Relaxed structures from a DFT study of these cases:
- bis(acetylacetonato)dicarbonylruthenium adsorbed on a full inhibitor layer of aniline (bound by aniline → C6H6N* + ½ H2; 1.9 per nm²) on bare Ru(0001)
- the reaction Ru(acac)2(CO)2 → Ru(acac)2(CO)* + CO* (Ru(acac)2(CO)2 = bis(acetylacetonato)dicarbonylruthenium) at a full inhibitor layer of aniline (bound by aniline → C6H6N* + ½ H2; 1.9 per nm²) on bare Ru(0001)
- bis(acetylacetonato)dicarbonylruthenium adsorbed on a full inhibitor layer of aniline (bound by aniline → C6H6N* + ½ H2; 1.9 per nm²), less one molecule per cell, on bare Ru(0001)
- the reaction Ru(acac)2(CO)2 → Ru(acac)2(CO)* + CO* (Ru(acac)2(CO)2 = bis(acetylacetonato)dicarbonylruthenium) at a full inhibitor layer of aniline (bound by aniline → C6H6N* + ½ H2; 1.9 per nm²), less one molecule per cell, on bare Ru(0001)

They can include metastable forms and reference structures, such as a clean host or a free molecule. Learned potentials proposed many of the starting structures, and made any amorphous part.

A slab (C30H32N3O6Ru101), relaxed in r2SCAN+rVV10 with the first 50 atoms held:
172
Lattice="13.485 0 0 -6.7425 11.6784 0 0 0 27.5" pbc="T T F"
Ru 0 1.557 6
Ru 2.697 1.557 6
Ru 5.394 1.557 6
Ru 8.091 1.557 6
Ru 10.788 1.557 6
Ru -1.349 3.893 6
Ru 1.348 3.893 6
Ru 4.045 3.893 6
Ru 6.742 3.893 6
Ru 9.439 3.893 6
Ru -2.697 6.229 6
Ru 0 6.229 6
Ru 2.697 6.229 6
Ru 5.394 6.229 6
Ru 8.091 6.229 6
Ru -4.046 8.564 6
Ru -1.349 8.564 6
Ru 1.348 8.564 6
Ru 4.045 8.564 6
Ru 6.742 8.564 6
Ru -5.394 10.9 6
Ru -2.697 10.9 6
Ru 0 10.9 6
Ru 2.697 10.9 6
Ru 5.394 10.9 6
Ru 1.348 0.779 8.126
Ru 4.045 0.779 8.126
Ru 6.742 0.779 8.126
Ru 9.439 0.779 8.126
Ru 12.136 0.779 8.126
Ru 0 3.114 8.126
Ru 2.697 3.114 8.126
Ru 5.394 3.114 8.126
Ru 8.091 3.114 8.126
Ru 10.788 3.114 8.126
Ru -1.349 5.45 8.126
Ru 1.348 5.45 8.126
Ru 4.045 5.45 8.126
Ru 6.742 5.45 8.126
Ru 9.439 5.45 8.126
Ru -2.697 7.786 8.126
Ru 0 7.786 8.126
Ru 2.697 7.786 8.126
Ru 5.394 7.786 8.126
Ru 8.091 7.786 8.126
Ru -4.046 10.121 8.126
Ru -1.349 10.121 8.126
Ru 1.348 10.121 8.126
Ru 4.045 10.121 8.126
Ru 6.742 10.121 8.126
Ru 2.68 1.562 10.237
Ru -1.346 3.903 10.227
Ru 1.347 3.901 10.235
Ru 4.055 3.888 10.228
Ru 6.743 3.878 10.236
Ru 9.446 3.905 10.231
Ru 5.403 6.229 10.219
Ru -1.346 8.556 10.249
Ru 4.041 8.565 10.242
Ru -2.703 10.9 10.212
Ru 2.696 10.914 10.234
Ru 8.098 1.547 10.258
Ru 10.792 1.548 10.279
Ru -0.01 1.551 10.251
Ru 5.398 1.552 10.25
Ru -2.699 6.232 10.261
Ru 0.006 6.223 10.282
Ru 2.691 6.241 10.256
Ru 8.089 6.233 10.264
Ru -4.044 8.557 10.264
Ru 1.365 8.582 10.266
Ru 6.748 8.568 10.257
Ru -5.393 10.898 10.262
Ru -0.001 10.906 10.266
Ru 5.397 10.899 10.259
Ru 2.716 3.13 12.249
Ru 1.359 0.77 12.289
Ru 4.019 0.827 12.288
Ru 6.726 0.793 12.347
Ru 12.167 0.773 12.292
Ru 0.051 3.064 12.333
Ru 5.401 3.132 12.28
Ru 8.131 3.1 12.251
Ru 10.808 3.131 12.318
Ru 1.388 5.444 12.337
Ru 4.064 5.449 12.31
Ru 6.8 5.367 12.332
Ru 9.462 5.459 12.278
Ru -2.69 7.777 12.293
Ru 0 7.804 12.323
Ru 5.407 7.759 12.292
Ru -4.062 10.103 12.332
Ru -1.366 10.118 12.289
Ru 6.728 10.15 12.318
Ru 9.425 0.804 12.352
Ru -1.349 5.493 12.359
Ru 2.733 7.793 12.364
Ru 8.099 7.769 12.355
Ru 4.043 10.116 12.41
Ru 1.389 10.194 12.374
C 1.591 8.797 13.799
C 4.757 10.325 14.179
C 5.196 0.034 14.395
C 2.705 0.055 14.375
N 6.37 0.73 14.437
C 3.956 0.773 14.419
C -0.943 2.543 14.389
C 11.264 3.211 14.421
C 5.85 4.454 14.376
C 0.219 4.739 14.444
C 4.514 4.996 14.425
C 4.356 6.403 14.383
C 6.822 6.763 14.419
C 5.485 7.32 14.396
O 0.663 8.166 14.408
C -2.852 9.587 14.43
C -1.576 10.26 14.422
H 8.417 2.902 14.492
C 0.271 3.288 14.454
C -2.26 4.644 14.46
C 6.984 5.333 14.472
C -1.064 5.421 14.503
N 1.396 5.404 14.477
N 7.897 7.608 14.474
C -4.082 10.305 14.489
H 1.794 0.596 14.649
H 5.994 3.407 14.65
O 9.314 0.545 14.653
H 12.56 1.494 14.693
H 1.217 6.386 14.706
H 3.415 6.8 14.723
H -2.864 8.532 14.713
O 5.862 10.508 14.656
H 7.1 0.111 14.788
H 3.985 1.776 14.836
H 3.694 4.393 14.798
H 7.933 4.954 14.829
H 10.295 5.115 14.774
H 8.722 7.078 14.76
H -0.714 9.744 14.828
H -4.982 9.807 14.833
H 10.476 2.682 14.917
H 1.18 2.847 14.852
H -1.076 6.429 14.904
Ru 2.853 10.146 14.935
H 5.364 8.239 14.952
C 8.378 2.552 15.537
C 9.205 1.319 15.69
H 7.337 2.287 15.735
O 3.122 8.357 15.881
O 1.187 10.467 16.129
H 8.707 3.342 16.21
O 3.9 10.606 16.687
H 2.683 5.858 16.846
C 9.787 1.113 16.936
C 2.514 7.974 16.931
C 0.825 9.781 17.137
H -1.243 10.263 17.226
C 10.54 0.003 17.337
C 3.028 6.675 17.488
H 4.118 6.669 17.462
H 9.677 1.918 17.649
C 1.44 8.606 17.567
C -0.364 10.327 17.873
H -0.201 11.385 18.086
H 2.675 6.5 18.503
H 1.043 8.129 18.452
H 5.591 11.48 18.452
C 11.284 0.033 18.642
H -0.562 9.788 18.798
H 11.205 0.995 19.143
H 4.152 10.925 19.293

A slab (C30H32N3O6Ru101), relaxed in r2SCAN+rVV10 with the first 50 atoms held:
172
Lattice="13.485 0 0 -6.7425 11.6784 0 0 0 27.5" pbc="T T F"
Ru 0 1.557 6
Ru 2.697 1.557 6
Ru 5.394 1.557 6
Ru 8.091 1.557 6
Ru 10.788 1.557 6
Ru -1.349 3.893 6
Ru 1.348 3.893 6
Ru 4.045 3.893 6
Ru 6.742 3.893 6
Ru 9.439 3.893 6
Ru -2.697 6.229 6
Ru 0 6.229 6
Ru 2.697 6.229 6
Ru 5.394 6.229 6
Ru 8.091 6.229 6
Ru -4.046 8.564 6
Ru -1.349 8.564 6
Ru 1.348 8.564 6
Ru 4.045 8.564 6
Ru 6.742 8.564 6
Ru -5.394 10.9 6
Ru -2.697 10.9 6
Ru 0 10.9 6
Ru 2.697 10.9 6
Ru 5.394 10.9 6
Ru 1.348 0.779 8.126
Ru 4.045 0.779 8.126
Ru 6.742 0.779 8.126
Ru 9.439 0.779 8.126
Ru 12.136 0.779 8.126
Ru 0 3.114 8.126
Ru 2.697 3.114 8.126
Ru 5.394 3.114 8.126
Ru 8.091 3.114 8.126
Ru 10.788 3.114 8.126
Ru -1.349 5.45 8.126
Ru 1.348 5.45 8.126
Ru 4.045 5.45 8.126
Ru 6.742 5.45 8.126
Ru 9.439 5.45 8.126
Ru -2.697 7.786 8.126
Ru 0 7.786 8.126
Ru 2.697 7.786 8.126
Ru 5.394 7.786 8.126
Ru 8.091 7.786 8.126
Ru -4.046 10.121 8.126
Ru -1.349 10.121 8.126
Ru 1.348 10.121 8.126
Ru 4.045 10.121 8.126
Ru 6.742 10.121 8.126
Ru -0.015 1.549 10.244
Ru 2.679 1.566 10.232
Ru 5.396 1.552 10.247
Ru -1.345 3.893 10.228
Ru 1.346 3.907 10.236
Ru 4.058 3.894 10.235
Ru 6.747 3.88 10.241
Ru 9.444 3.899 10.234
Ru 5.402 6.224 10.219
Ru -1.356 8.561 10.238
Ru -5.389 10.905 10.248
Ru -2.701 10.896 10.21
Ru 5.393 10.907 10.239
Ru 8.088 1.545 10.261
Ru 10.784 1.542 10.275
Ru -2.702 6.227 10.261
Ru -0.003 6.212 10.269
Ru 2.695 6.238 10.264
Ru 8.088 6.227 10.263
Ru -4.047 8.556 10.258
Ru 1.354 8.57 10.257
Ru 4.036 8.589 10.273
Ru 6.741 8.557 10.26
Ru -0.006 10.908 10.26
Ru 2.719 10.907 10.253
Ru 2.709 3.135 12.247
Ru 1.381 0.782 12.282
Ru 4.008 0.835 12.277
Ru 6.712 0.803 12.346
Ru 0.048 3.058 12.34
Ru 5.41 3.125 12.276
Ru 8.133 3.094 12.26
Ru 10.807 3.112 12.322
Ru 4.07 5.444 12.311
Ru 9.457 5.448 12.281
Ru 1.387 5.457 12.337
Ru -2.702 7.778 12.284
Ru -0.025 7.786 12.285
Ru 2.715 7.824 12.327
Ru 5.404 7.758 12.3
Ru 8.107 7.766 12.347
Ru -4.059 10.105 12.326
Ru -1.374 10.133 12.297
Ru 6.786 10.095 12.311
Ru 9.395 0.776 12.354
Ru 12.151 0.792 12.352
Ru 6.799 5.367 12.356
Ru -1.357 5.479 12.351
Ru 1.346 10.132 12.366
Ru 4.02 10.089 12.469
C 5.405 10.889 13.67
C 1.13 8.982 13.978
C 2.644 0.133 14.362
C 5.135 0.121 14.392
N 6.315 0.809 14.43
C 3.894 0.855 14.41
C -0.909 2.56 14.433
C 11.285 3.204 14.426
C 5.843 4.544 14.403
C 0.208 4.778 14.44
C 4.518 5.115 14.441
C 4.39 6.526 14.397
C 6.854 6.835 14.442
C 5.528 7.422 14.418
O 0.32 8.129 14.402
C -2.91 9.669 14.45
C -1.638 10.347 14.433
C 0.285 3.33 14.463
C -2.267 4.633 14.456
C -1.089 5.433 14.5
C 6.99 5.397 14.499
N 1.381 5.455 14.472
N 7.947 7.652 14.477
C -4.138 10.382 14.484
O 9.228 0.399 14.596
H 1.729 0.668 14.641
H 8.42 2.82 14.655
H 5.97 3.491 14.671
H 1.201 6.43 14.712
H 3.447 6.94 14.714
O 6.109 10.713 14.658
H 7.045 0.194 14.789
H -0.872 1.528 14.773
H 3.917 1.867 14.806
H 3.684 4.535 14.82
H 10.276 5.089 14.757
H 8.763 7.104 14.751
H -2.919 8.621 14.753
H -5.042 9.887 14.817
H 10.491 2.659 14.893
H 1.209 2.913 14.855
H 7.931 4.996 14.862
H -1.129 6.441 14.893
H 5.412 8.392 14.893
H -0.807 9.864 14.924
Ru 2.516 9.983 14.85
C 9.338 1.161 15.65
C 8.49 2.394 15.67
O 2.678 8.215 15.827
H 7.471 2.109 15.942
O 3.984 10.326 16.301
O 1.158 10.621 16.336
H 8.872 3.139 16.368
C 10.174 0.905 16.724
H 2.361 5.813 16.793
C 4.174 11.403 16.926
C 2.171 7.928 16.964
C 0.771 9.948 17.336
H 6.221 11.276 17.405
H 10.279 1.692 17.458
C 2.632 6.602 17.5
H 3.722 6.608 17.569
H -1.219 10.649 17.558
C 1.261 8.687 17.698
C 5.275 11.376 17.944
C -0.305 10.601 18.157
H -0.016 11.628 18.385
H 2.205 6.386 18.477
H 12.045 0.599 18.553
H 0.89 8.253 18.616
H 5.17 10.495 18.577
H -0.513 10.06 19.078

A slab (C24H26N2O6Ru101), relaxed in r2SCAN+rVV10 with the first 50 atoms held:
159
Lattice="13.485 0 0 -6.7425 11.6784 0 0 0 27.5" pbc="T T F"
Ru 0 1.557 6
Ru 2.697 1.557 6
Ru 5.394 1.557 6
Ru 8.091 1.557 6
Ru 10.788 1.557 6
Ru -1.349 3.893 6
Ru 1.348 3.893 6
Ru 4.045 3.893 6
Ru 6.742 3.893 6
Ru 9.439 3.893 6
Ru -2.697 6.229 6
Ru 0 6.229 6
Ru 2.697 6.229 6
Ru 5.394 6.229 6
Ru 8.091 6.229 6
Ru -4.046 8.564 6
Ru -1.349 8.564 6
Ru 1.348 8.564 6
Ru 4.045 8.564 6
Ru 6.742 8.564 6
Ru -5.394 10.9 6
Ru -2.697 10.9 6
Ru 0 10.9 6
Ru 2.697 10.9 6
Ru 5.394 10.9 6
Ru 1.348 0.779 8.126
Ru 4.045 0.779 8.126
Ru 6.742 0.779 8.126
Ru 9.439 0.779 8.126
Ru 12.136 0.779 8.126
Ru 0 3.114 8.126
Ru 2.697 3.114 8.126
Ru 5.394 3.114 8.126
Ru 8.091 3.114 8.126
Ru 10.788 3.114 8.126
Ru -1.349 5.45 8.126
Ru 1.348 5.45 8.126
Ru 4.045 5.45 8.126
Ru 6.742 5.45 8.126
Ru 9.439 5.45 8.126
Ru -2.697 7.786 8.126
Ru 0 7.786 8.126
Ru 2.697 7.786 8.126
Ru 5.394 7.786 8.126
Ru 8.091 7.786 8.126
Ru -4.046 10.121 8.126
Ru -1.349 10.121 8.126
Ru 1.348 10.121 8.126
Ru 4.045 10.121 8.126
Ru 6.742 10.121 8.126
Ru 1.35 3.895 10.22
Ru 9.445 3.892 10.233
Ru -2.716 6.246 10.226
Ru 0.001 6.22 10.227
Ru 2.705 6.231 10.24
Ru 5.396 6.233 10.226
Ru 4.041 8.566 10.242
Ru 6.747 8.56 10.248
Ru -2.697 10.898 10.224
Ru 5.397 1.548 10.26
Ru 0.005 1.569 10.263
Ru 2.683 1.557 10.251
Ru 8.088 1.553 10.262
Ru 10.803 1.55 10.251
Ru -1.331 3.89 10.254
Ru 4.057 3.892 10.25
Ru 6.744 3.877 10.267
Ru 8.083 6.231 10.272
Ru -1.345 8.547 10.264
Ru -4.044 8.563 10.263
Ru 1.347 8.556 10.264
Ru -5.395 10.907 10.263
Ru 0.001 10.903 10.261
Ru 2.697 10.903 10.255
Ru 5.396 10.901 10.26
Ru 9.461 0.732 12.284
Ru 12.148 0.73 12.303
Ru 1.315 0.772 12.308
Ru 4.028 0.803 12.311
Ru 2.713 3.107 12.311
Ru 5.399 3.105 12.292
Ru 8.141 3.122 12.302
Ru 10.759 3.111 12.285
Ru 6.753 5.423 12.314
Ru 9.476 5.422 12.288
Ru -1.315 5.481 12.275
Ru 4.06 5.461 12.321
Ru -2.67 7.741 12.293
Ru 0.047 7.747 12.324
Ru 2.687 7.815 12.292
Ru 5.378 7.834 12.35
Ru -4.058 10.123 12.327
Ru -1.332 10.087 12.305
Ru 1.393 10.1 12.289
Ru 6.719 10.148 12.284
Ru 4.03 10.154 12.295
Ru 6.766 0.773 12.361
Ru 1.352 5.428 12.353
Ru 8.128 7.777 12.356
Ru -0.076 3.107 12.487
O 9.529 3.824 14.041
C 1.499 4.151 13.986
C 2.883 0.093 14.41
C 4.157 0.748 14.445
C -0.868 2.993 14.362
C 6.884 6.972 14.446
C 4.413 7.225 14.434
C -2.775 9.566 14.439
C -1.373 11.631 14.431
N 6.561 0.614 14.48
O 2.389 3.424 14.468
Ru -0.206 4.901 14.493
C 5.401 4.969 14.451
C 6.722 5.532 14.466
C 4.238 5.794 14.476
N 8.104 7.573 14.488
C 5.708 7.822 14.477
C -1.475 10.185 14.453
C -3.971 10.342 14.487
H 2.008 0.692 14.678
H 5.291 3.922 14.739
H 8.819 6.869 14.684
H 3.562 7.839 14.721
H -2.832 8.511 14.713
H 0.567 11.646 14.738
H 4.224 1.754 14.842
H -0.643 9.615 14.846
H 7.539 4.945 14.871
H 3.336 5.405 14.921
H 5.838 8.827 14.866
H -4.877 9.877 14.854
H 9.498 1.412 15.013
O 0.34 6.915 14.993
O 12.15 2.206 15.117
O -2.148 5.843 15.149
H 1.62 9.072 15.095
C 9.535 3.493 15.315
H 7.918 2.099 15.367
C 8.978 2.156 15.634
C 0.966 7.265 16.049
C 1.427 8.697 16.107
C -2.818 5.55 16.176
C 9.941 4.345 16.322
O 0.025 4.475 16.564
H 0.644 9.315 16.557
H 9.115 1.899 16.683
H 2.321 8.805 16.721
H -3.413 7.418 16.988
C 1.22 6.45 17.157
H 9.689 4.043 17.331
C -2.821 6.55 17.299
C 0.712 5.159 17.378
H -1.802 6.899 17.478
H 1.789 6.897 17.961
H -3.255 6.154 18.215
H 1.424 3.524 18.537
C 0.962 4.498 18.707
H 0.003 4.313 19.197
H 1.592 5.095 19.362

A slab (C24H26N2O6Ru101), relaxed in r2SCAN+rVV10 with the first 50 atoms held:
159
Lattice="13.485 0 0 -6.7425 11.6784 0 0 0 27.5" pbc="T T F"
Ru 0 1.557 6
Ru 2.697 1.557 6
Ru 5.394 1.557 6
Ru 8.091 1.557 6
Ru 10.788 1.557 6
Ru -1.349 3.893 6
Ru 1.348 3.893 6
Ru 4.045 3.893 6
Ru 6.742 3.893 6
Ru 9.439 3.893 6
Ru -2.697 6.229 6
Ru 0 6.229 6
Ru 2.697 6.229 6
Ru 5.394 6.229 6
Ru 8.091 6.229 6
Ru -4.046 8.564 6
Ru -1.349 8.564 6
Ru 1.348 8.564 6
Ru 4.045 8.564 6
Ru 6.742 8.564 6
Ru -5.394 10.9 6
Ru -2.697 10.9 6
Ru 0 10.9 6
Ru 2.697 10.9 6
Ru 5.394 10.9 6
Ru 1.348 0.779 8.126
Ru 4.045 0.779 8.126
Ru 6.742 0.779 8.126
Ru 9.439 0.779 8.126
Ru 12.136 0.779 8.126
Ru 0 3.114 8.126
Ru 2.697 3.114 8.126
Ru 5.394 3.114 8.126
Ru 8.091 3.114 8.126
Ru 10.788 3.114 8.126
Ru -1.349 5.45 8.126
Ru 1.348 5.45 8.126
Ru 4.045 5.45 8.126
Ru 6.742 5.45 8.126
Ru 9.439 5.45 8.126
Ru -2.697 7.786 8.126
Ru 0 7.786 8.126
Ru 2.697 7.786 8.126
Ru 5.394 7.786 8.126
Ru 8.091 7.786 8.126
Ru -4.046 10.121 8.126
Ru -1.349 10.121 8.126
Ru 1.348 10.121 8.126
Ru 4.045 10.121 8.126
Ru 6.742 10.121 8.126
Ru 8.089 1.55 10.249
Ru -1.351 3.882 10.232
Ru 1.343 3.886 10.233
Ru 9.437 3.894 10.241
Ru -2.717 6.246 10.229
Ru 0.006 6.228 10.228
Ru 2.716 6.242 10.235
Ru 5.399 6.233 10.224
Ru 4.042 8.568 10.24
Ru -2.696 10.9 10.229
Ru 5.403 10.904 10.246
Ru 5.394 1.547 10.261
Ru -0.002 1.563 10.26
Ru 2.683 1.564 10.257
Ru 10.804 1.562 10.258
Ru 4.054 3.889 10.253
Ru 6.74 3.887 10.254
Ru 8.086 6.234 10.285
Ru -4.043 8.564 10.268
Ru -1.339 8.55 10.263
Ru 1.343 8.562 10.26
Ru 6.746 8.557 10.255
Ru -5.397 10.91 10.261
Ru -0.002 10.902 10.262
Ru 2.698 10.904 10.252
Ru 1.348 0.768 12.342
Ru 4.026 0.809 12.331
Ru 9.466 0.752 12.284
Ru 2.706 3.128 12.322
Ru 5.405 3.106 12.29
Ru 8.094 3.092 12.265
Ru 10.736 3.132 12.318
Ru 6.761 5.411 12.332
Ru 9.488 5.416 12.306
Ru -1.328 5.467 12.265
Ru 1.371 5.468 12.29
Ru 4.051 5.458 12.312
Ru 0.038 7.719 12.324
Ru -2.668 7.754 12.303
Ru 2.682 7.826 12.302
Ru 5.379 7.834 12.333
Ru -4.043 10.139 12.321
Ru -1.317 10.078 12.331
Ru 1.395 10.096 12.287
Ru 6.726 10.127 12.283
Ru 4.042 10.167 12.288
Ru 12.093 0.747 12.363
Ru 6.782 0.785 12.354
Ru 8.116 7.795 12.362
Ru -0.027 3.148 12.493
C -0.13 1.573 13.788
C 1.223 4.066 13.93
O 10.196 4.211 14.121
C 5.529 0.01 14.449
C 5.458 4.918 14.443
Ru -0.176 5.333 14.413
C 6.827 6.998 14.445
C 4.339 7.112 14.414
C -2.563 9.59 14.423
C 3.036 0.088 14.474
N 6.699 0.704 14.493
C 4.29 0.768 14.47
O 2.186 3.454 14.455
C 6.745 5.549 14.483
C 4.244 5.677 14.463
N 8.018 7.658 14.49
C 5.604 7.781 14.466
C -1.283 10.237 14.48
C -3.788 10.334 14.48
H 7.471 0.078 14.73
H 5.406 3.864 14.722
H 8.758 6.995 14.732
H 3.444 7.679 14.683
H -2.582 8.529 14.679
H 2.163 0.657 14.782
H 4.337 1.779 14.86
H 7.59 5.011 14.903
H 3.351 5.222 14.873
H 5.673 8.788 14.865
H -0.432 9.683 14.869
H -4.674 9.841 14.867
O -0.072 1.341 14.961
H 8.689 2.265 15.127
O -1.936 6.457 15.226
C 9.953 3.972 15.368
H 10.386 1.911 15.453
C 9.559 2.578 15.721
O 0.811 6.647 15.698
O -0.535 4.099 15.982
C -2.734 6.192 16.171
C 10.046 4.974 16.326
H 9.335 2.47 16.781
H -3.657 7.994 16.839
C 1.067 6.416 16.921
C -0.092 4.223 17.167
C -2.928 7.266 17.211
H 2.938 7.374 17.242
H 9.611 4.773 17.297
H 1.555 8.46 17.295
H -1.988 7.793 17.379
H -0.186 2.152 17.597
C 1.906 7.47 17.592
C 0.668 5.291 17.655
C -0.475 3.09 18.073
H -3.31 6.866 18.15
H -1.563 3.075 18.175
H 0.977 5.242 18.69
H 1.897 7.38 18.676
H -0.021 3.173 19.058
